Relaxed structures: Cmcm HfSi2(010) on R-3c Al2O3(11-23)

3 cells of HfSi2(010) on 1 of Al2O3(11-23), with [101] along [01-1-1]; the film is strained by +3.6% and −1.8% in the plane and −0.7% along its normal. The learned potential PET-MAD placed the film on the substrate, for up to three pairs of terminations. DFT then relaxed up to 6 Å on each side of the interface, with the rest of the substrate held and the rest of the film rigid, and the same atoms of each slab alone.

The interface (32 Al, 12 Hf, 48 O and 24 Si atoms), relaxed in r2SCAN+rVV10:
116
Lattice="5.1145 0 0 2.2049 7.9246 0 0 0 43.2" pbc="T T F"
Al 4.416 0.337 6.802
O 2.74 0.616 6.811
O 3.431 3.357 6.971
O 4.097 5.739 6.996
O 6.19 3.881 7.082
Al 2.481 4.957 7.156
O 6.714 6.601 7.228
O 0.41 1.463 7.309
Al 2.046 2.3 7.296
Al 4.71 4.222 7.987
Al 4.776 6.993 8.009
O 2.776 4.918 8.98
O 2.008 2.165 9.138
O 3.492 7.645 9.118
O 3.901 0.231 9.242
Al 5.369 1.388 9.169
O 5.398 5.72 9.284
Al 2.025 6.515 9.363
O 4.568 3.009 9.456
Al 2.791 3.528 10.125
Al 2.469 0.737 10.354
O 0.639 1.24 11.018
O 1.324 4.016 11.176
Al 5.324 5.634 11.177
O 1.999 6.443 11.176
O 3.206 2.07 11.41
Al 4.996 2.879 11.409
O 3.881 4.497 11.41
O 4.556 7.27 11.579
Al 2.766 7.768 12.217
Al 2.439 5.013 12.45
O 5.763 5.512 13.088
O 4.234 0.361 13.257
Al 3.119 1.978 13.258
O 4.909 2.788 13.257
O 1.676 0.841 13.491
O 3.206 6.339 13.491
Al 4.996 7.148 13.49
O 2.351 3.615 13.66
Al 5.676 4.113 14.298
Al 5.348 1.358 14.53
O 3.558 1.856 15.168
O 4.234 4.63 15.337
Al 3.119 6.247 15.338
O 4.909 7.057 15.337
O 1.001 2.683 15.571
Al 2.791 3.492 15.571
O 1.676 5.11 15.571
O 2.352 7.884 15.741
Al 3.471 0.457 16.378
Al 5.348 5.627 16.611
O 3.558 6.125 17.249
O 2.029 0.974 17.418
Al 0.914 2.592 17.419
O 2.704 3.401 17.418
O 6.123 6.947 17.634
O 4.587 1.457 17.651
Al 2.799 7.77 17.668
O 5.273 4.235 17.828
Al 3.461 4.739 18.486
Al 3.137 1.963 18.701
O 1.357 2.454 19.351
Al 6.041 6.869 19.444
O 2.669 7.667 19.531
O 2.029 5.271 19.564
O 3.9 3.296 19.719
Al 5.704 4.105 19.705
O 4.603 5.751 19.739
O 3.096 0.561 19.886
Al 1.221 1.099 20.634
Al 3.219 6.276 20.872
O 5.574 4 21.484
O 4.892 1.534 21.642
Al 3.947 3.137 21.565
O 6.568 6.719 21.737
Al 3.447 0.422 21.779
O 3.972 7.622 21.754
O 2.438 2.068 21.908
O 3.151 4.769 22.064
Al 6.494 5.048 22.496
Hf 1.53 1.87 23.841
Hf 3.876 4.617 24.322
Hf 6.428 7.146 24.425
Si 4.072 1.916 24.549
Si 3.865 7.23 24.761
Si 1.353 4.487 24.891
Si 2.876 0.621 26.346
Si 5.218 3.167 26.373
Si 2.629 5.869 26.45
Hf 0.311 0.586 27.206
Hf 2.69 3.205 27.197
Hf 5.177 5.849 27.213
Si 1.506 1.898 29.306
Si 4.064 1.894 29.284
Si 1.39 4.535 29.284
Si 3.946 4.54 29.306
Si 3.829 7.177 29.284
Si 6.386 7.181 29.306
Hf 2.84 0.578 31.391
Hf 5.28 3.219 31.391
Hf 2.605 5.861 31.391
Si 0.284 0.577 32.12
Si 2.723 3.219 32.12
Si 5.163 5.86 32.12
Si 1.506 1.897 33.716
Si 3.946 4.538 33.716
Si 6.385 7.18 33.716
Hf 4.064 1.895 34.332
Hf 1.389 4.537 34.332
Hf 3.829 7.178 34.332
Si 0.288 0.581 36.463
Si 2.849 0.571 36.486
Si 2.727 3.223 36.463
Si 5.289 3.212 36.486
Si 2.615 5.854 36.486
Si 5.167 5.865 36.463

The strained slab of Cmcm HfSi2(010) alone (12 Hf and 24 Si atoms), relaxed in r2SCAN+rVV10:
36
Lattice="5.1145 0 0 2.2049 7.9246 0 0 0 25.6" pbc="T T F"
Hf 1.755 1.981 6.737
Hf 4.195 4.622 6.737
Hf 6.634 7.264 6.737
Si 4.312 1.981 6.853
Si 1.637 4.622 6.853
Si 4.077 7.264 6.853
Si 3.092 0.659 8.708
Si 5.532 3.301 8.708
Si 2.857 5.943 8.708
Hf 0.535 0.659 9.55
Hf 2.975 3.301 9.55
Hf 5.414 5.942 9.55
Si 1.754 1.982 11.647
Si 4.312 1.978 11.625
Si 1.637 4.619 11.625
Si 4.194 4.624 11.647
Si 4.077 7.261 11.625
Si 6.633 7.266 11.647
Hf 3.088 0.662 13.732
Hf 5.528 3.303 13.732
Hf 2.853 5.945 13.732
Si 0.531 0.662 14.461
Si 2.971 3.303 14.461
Si 5.411 5.945 14.461
Si 1.754 1.981 16.057
Si 4.193 4.623 16.057
Si 6.633 7.264 16.057
Hf 4.312 1.98 16.673
Hf 1.637 4.621 16.673
Hf 4.077 7.263 16.673
Si 0.535 0.666 18.803
Si 3.097 0.655 18.826
Si 2.975 3.307 18.803
Si 5.537 3.296 18.826
Si 2.862 5.938 18.826
Si 5.415 5.949 18.803

The interface (32 Al, 12 Hf, 48 O and 24 Si atoms), relaxed in r2SCAN+rVV10:
116
Lattice="5.1145 0 0 2.2049 7.9246 0 0 0 43.2" pbc="T T F"
Al 4.416 0.337 6.657
O 2.74 0.616 6.667
O 3.431 3.357 6.827
O 6.19 3.881 6.938
O 4.097 5.739 6.851
Al 2.481 4.957 7.011
O 6.714 6.601 7.084
O 0.41 1.463 7.164
Al 2.046 2.3 7.152
Al 4.71 4.222 7.842
Al 4.776 6.993 7.865
O 2.776 4.918 8.835
Al 5.369 1.388 9.025
O 2.008 2.165 8.993
O 3.492 7.645 8.973
O 3.901 0.231 9.098
O 5.398 5.72 9.139
Al 2.025 6.515 9.218
O 4.568 3.009 9.312
Al 2.791 3.528 9.98
Al 2.469 0.737 10.209
O 0.639 1.24 10.874
O 1.324 4.016 11.032
Al 5.324 5.634 11.032
O 1.999 6.443 11.032
O 3.206 2.07 11.266
Al 4.996 2.879 11.265
O 3.881 4.497 11.266
O 4.556 7.27 11.435
Al 2.766 7.768 12.073
Al 2.439 5.013 12.305
O 5.763 5.512 12.943
O 4.234 0.361 13.112
Al 3.119 1.978 13.113
O 4.909 2.788 13.112
O 1.676 0.841 13.346
O 3.206 6.339 13.346
Al 4.996 7.148 13.346
O 2.351 3.615 13.515
Al 5.676 4.113 14.153
Al 5.348 1.358 14.386
O 3.558 1.856 15.024
O 4.234 4.63 15.193
Al 3.119 6.247 15.194
O 4.909 7.057 15.193
O 1.001 2.683 15.427
Al 2.791 3.492 15.426
O 1.676 5.11 15.427
O 2.352 7.884 15.596
Al 3.471 0.457 16.234
Al 5.348 5.627 16.466
O 3.558 6.125 17.104
O 2.029 0.974 17.273
Al 0.914 2.592 17.274
O 2.704 3.401 17.273
O 4.588 1.452 17.516
O 6.123 6.962 17.509
Al 2.797 7.769 17.54
O 5.26 4.218 17.665
Al 3.46 4.72 18.303
Al 3.132 1.948 18.559
O 1.358 2.468 19.234
O 2.012 5.264 19.313
Al 6.038 6.865 19.347
O 2.723 7.717 19.424
O 4.583 5.741 19.534
O 3.9 3.264 19.564
Al 5.679 4.109 19.558
O 3.071 0.564 19.793
Al 1.283 1.171 20.559
Al 3.174 6.228 20.601
O 6.521 6.723 21.299
Al 3.823 3.218 21.416
O 5.483 4.048 21.35
O 4.925 1.557 21.63
Al 3.489 0.403 21.669
O 3.005 4.785 21.713
O 4.019 7.421 21.731
O 2.479 1.974 21.801
Al 6.458 5.154 22.266
Si 4.161 7.113 23.538
Si 4.909 1.815 23.562
Hf 2.297 1.821 24.389
Hf 4.557 4.5 24.55
Si 2 4.489 24.586
Hf 6.811 7.187 24.569
Si 0.866 0.579 26.566
Si 3.412 0.569 26.589
Si 3.312 3.159 26.63
Si 5.896 3.175 26.584
Si 3.164 5.857 26.608
Si 5.713 5.875 26.654
Hf 4.631 1.889 28.716
Hf 1.956 4.53 28.716
Hf 4.396 7.172 28.716
Si 2.074 1.889 29.445
Si 4.514 4.53 29.445
Si 6.954 7.172 29.445
Si 0.857 0.565 31.01
Si 3.297 3.207 31.01
Si 5.737 5.848 31.01
Hf 3.414 0.566 31.745
Hf 5.854 3.208 31.745
Hf 3.18 5.849 31.745
Si 2.076 1.887 33.838
Si 4.516 4.528 33.838
Si 6.956 7.17 33.838
Si 4.632 1.891 33.87
Si 1.958 4.533 33.87
Si 4.397 7.175 33.87
Hf 0.852 0.568 35.919
Hf 3.292 3.209 35.919
Hf 5.732 5.851 35.919
Si 3.409 0.569 36.602
Si 5.849 3.21 36.602
Si 3.175 5.852 36.602

The strained slab of Cmcm HfSi2(010) alone (12 Hf and 24 Si atoms), relaxed in r2SCAN+rVV10:
36
Lattice="5.1145 0 0 2.2049 7.9246 0 0 0 25.92" pbc="T T F"
Si 4.582 1.888 6.719
Si 1.907 4.53 6.72
Si 4.346 7.171 6.72
Hf 2.024 1.888 7.273
Hf 4.464 4.53 7.273
Hf 6.903 7.172 7.273
Si 3.362 0.568 9.328
Si 5.801 3.209 9.328
Si 3.127 5.851 9.328
Si 0.804 0.568 9.357
Si 3.244 3.209 9.357
Si 5.684 5.851 9.357
Hf 4.581 1.889 11.448
Hf 1.907 4.53 11.448
Hf 4.346 7.172 11.448
Si 2.025 1.888 12.177
Si 4.465 4.53 12.177
Si 6.904 7.171 12.177
Si 0.808 0.565 13.742
Si 3.247 3.206 13.742
Si 5.687 5.848 13.742
Hf 3.365 0.566 14.477
Hf 5.805 3.208 14.477
Hf 3.13 5.849 14.477
Si 2.027 1.886 16.57
Si 4.583 1.891 16.603
Si 1.908 4.533 16.603
Si 4.466 4.528 16.57
Si 4.348 7.174 16.603
Si 6.906 7.17 16.57
Hf 0.803 0.568 18.651
Hf 3.243 3.209 18.651
Hf 5.682 5.851 18.651
Si 3.36 0.568 19.334
Si 5.8 3.21 19.334
Si 3.125 5.851 19.334

The interface (32 Al, 12 Hf, 48 O and 24 Si atoms), relaxed in r2SCAN+rVV10:
116
Lattice="5.1145 0 0 2.2049 7.9246 0 0 0 43.2" pbc="T T F"
Al 4.416 0.337 6.597
O 2.74 0.616 6.606
O 3.431 3.357 6.766
O 4.097 5.739 6.791
O 6.19 3.881 6.877
Al 2.481 4.957 6.951
O 6.714 6.601 7.023
O 0.41 1.463 7.104
Al 2.046 2.3 7.091
Al 4.71 4.222 7.782
Al 4.776 6.993 7.804
O 2.776 4.918 8.775
O 2.008 2.165 8.933
O 3.492 7.645 8.912
O 3.901 0.231 9.037
Al 5.369 1.388 8.964
O 5.398 5.72 9.079
Al 2.025 6.515 9.157
O 4.568 3.009 9.251
Al 2.791 3.528 9.92
Al 2.469 0.737 10.149
O 0.639 1.24 10.813
O 1.324 4.016 10.971
Al 5.324 5.634 10.972
O 1.999 6.443 10.971
O 3.206 2.07 11.205
Al 4.996 2.879 11.204
O 3.881 4.497 11.205
O 4.556 7.27 11.374
Al 2.766 7.768 12.012
Al 2.439 5.013 12.245
O 5.763 5.512 12.883
O 4.234 0.361 13.052
Al 3.119 1.978 13.052
O 4.909 2.788 13.052
O 1.676 0.841 13.286
O 3.206 6.339 13.286
Al 4.996 7.148 13.285
O 2.351 3.615 13.455
Al 5.676 4.113 14.093
Al 5.348 1.358 14.325
O 3.558 1.856 14.963
O 4.234 4.63 15.132
Al 3.119 6.247 15.133
O 4.909 7.057 15.132
O 1.001 2.683 15.366
Al 2.791 3.492 15.366
O 1.676 5.11 15.366
O 2.352 7.884 15.535
Al 3.471 0.457 16.173
Al 5.348 5.627 16.406
O 3.558 6.125 17.044
O 2.029 0.974 17.213
Al 0.914 2.592 17.213
O 2.704 3.401 17.213
O 4.59 1.46 17.448
O 6.121 6.954 17.436
Al 2.798 7.767 17.452
O 5.272 4.224 17.616
Al 3.472 4.733 18.262
Al 3.138 1.965 18.496
O 1.368 2.459 19.191
O 2.041 5.255 19.294
Al 6.066 6.86 19.271
O 2.697 7.679 19.3
O 3.912 3.295 19.515
Al 5.721 4.118 19.508
O 4.611 5.743 19.505
O 3.087 0.588 19.688
Al 1.171 1.071 20.428
Al 3.244 6.266 20.625
Al 3.966 3.225 21.342
O 5.569 4.062 21.327
O 6.544 6.725 21.27
O 4.854 1.569 21.433
Al 3.489 0.387 21.523
O 4.003 7.614 21.555
O 3.084 4.789 21.777
O 2.495 2.095 21.883
Al 6.519 5.192 22.239
Si 2.027 1.908 23.493
Si 0.771 0.302 24.595
Si 3.549 0.502 24.596
Si 5.764 5.727 24.55
Si 3.186 5.865 24.691
Si 5.751 3.306 24.758
Hf 4.509 7.21 26.728
Hf 4.757 1.862 26.751
Hf 2.008 4.596 26.776
Si 2.187 1.928 27.398
Si 4.578 4.535 27.39
Si 7.071 7.193 27.42
Si 0.958 0.594 28.997
Si 3.391 3.226 29.016
Si 5.824 5.872 28.986
Hf 3.509 0.59 29.736
Hf 5.949 3.232 29.736
Hf 3.274 5.873 29.736
Si 2.172 1.908 31.82
Si 4.729 1.912 31.841
Si 4.612 4.549 31.82
Si 2.054 4.554 31.841
Si 4.494 7.195 31.841
Si 7.052 7.191 31.82
Hf 0.949 0.588 33.895
Hf 3.389 3.229 33.895
Hf 5.829 5.871 33.895
Si 3.506 0.588 34.719
Si 5.946 3.23 34.719
Si 3.271 5.871 34.719
Si 4.726 1.907 36.506
Si 2.051 4.549 36.506
Si 4.491 7.191 36.506
Hf 2.168 1.908 36.693
Hf 4.608 4.549 36.693
Hf 7.047 7.191 36.693

The strained slab of Cmcm HfSi2(010) alone (12 Hf and 24 Si atoms), relaxed in r2SCAN+rVV10:
36
Lattice="5.1145 0 0 2.2049 7.9246 0 0 0 25.6" pbc="T T F"
Si 3.531 0.609 6.665
Si 5.97 3.25 6.665
Si 3.296 5.892 6.665
Si 0.973 0.61 6.761
Si 3.412 3.251 6.761
Si 5.852 5.893 6.761
Hf 4.75 1.931 8.899
Hf 2.075 4.572 8.899
Hf 4.515 7.214 8.899
Si 2.193 1.931 9.493
Si 4.633 4.572 9.493
Si 7.072 7.214 9.493
Si 0.973 0.61 11.114
Si 3.413 3.252 11.114
Si 5.853 5.893 11.114
Hf 3.53 0.61 11.867
Hf 5.97 3.252 11.867
Hf 3.295 5.893 11.867
Si 2.193 1.928 13.95
Si 4.75 1.932 13.972
Si 2.075 4.574 13.972
Si 4.633 4.569 13.95
Si 4.515 7.215 13.972
Si 7.073 7.211 13.95
Hf 0.97 0.608 16.026
Hf 3.41 3.249 16.026
Hf 5.85 5.891 16.026
Si 3.527 0.608 16.85
Si 5.967 3.25 16.85
Si 3.293 5.891 16.85
Si 4.747 1.927 18.637
Si 2.073 4.569 18.637
Si 4.512 7.21 18.637
Hf 2.189 1.928 18.824
Hf 4.629 4.569 18.824
Hf 7.069 7.211 18.824
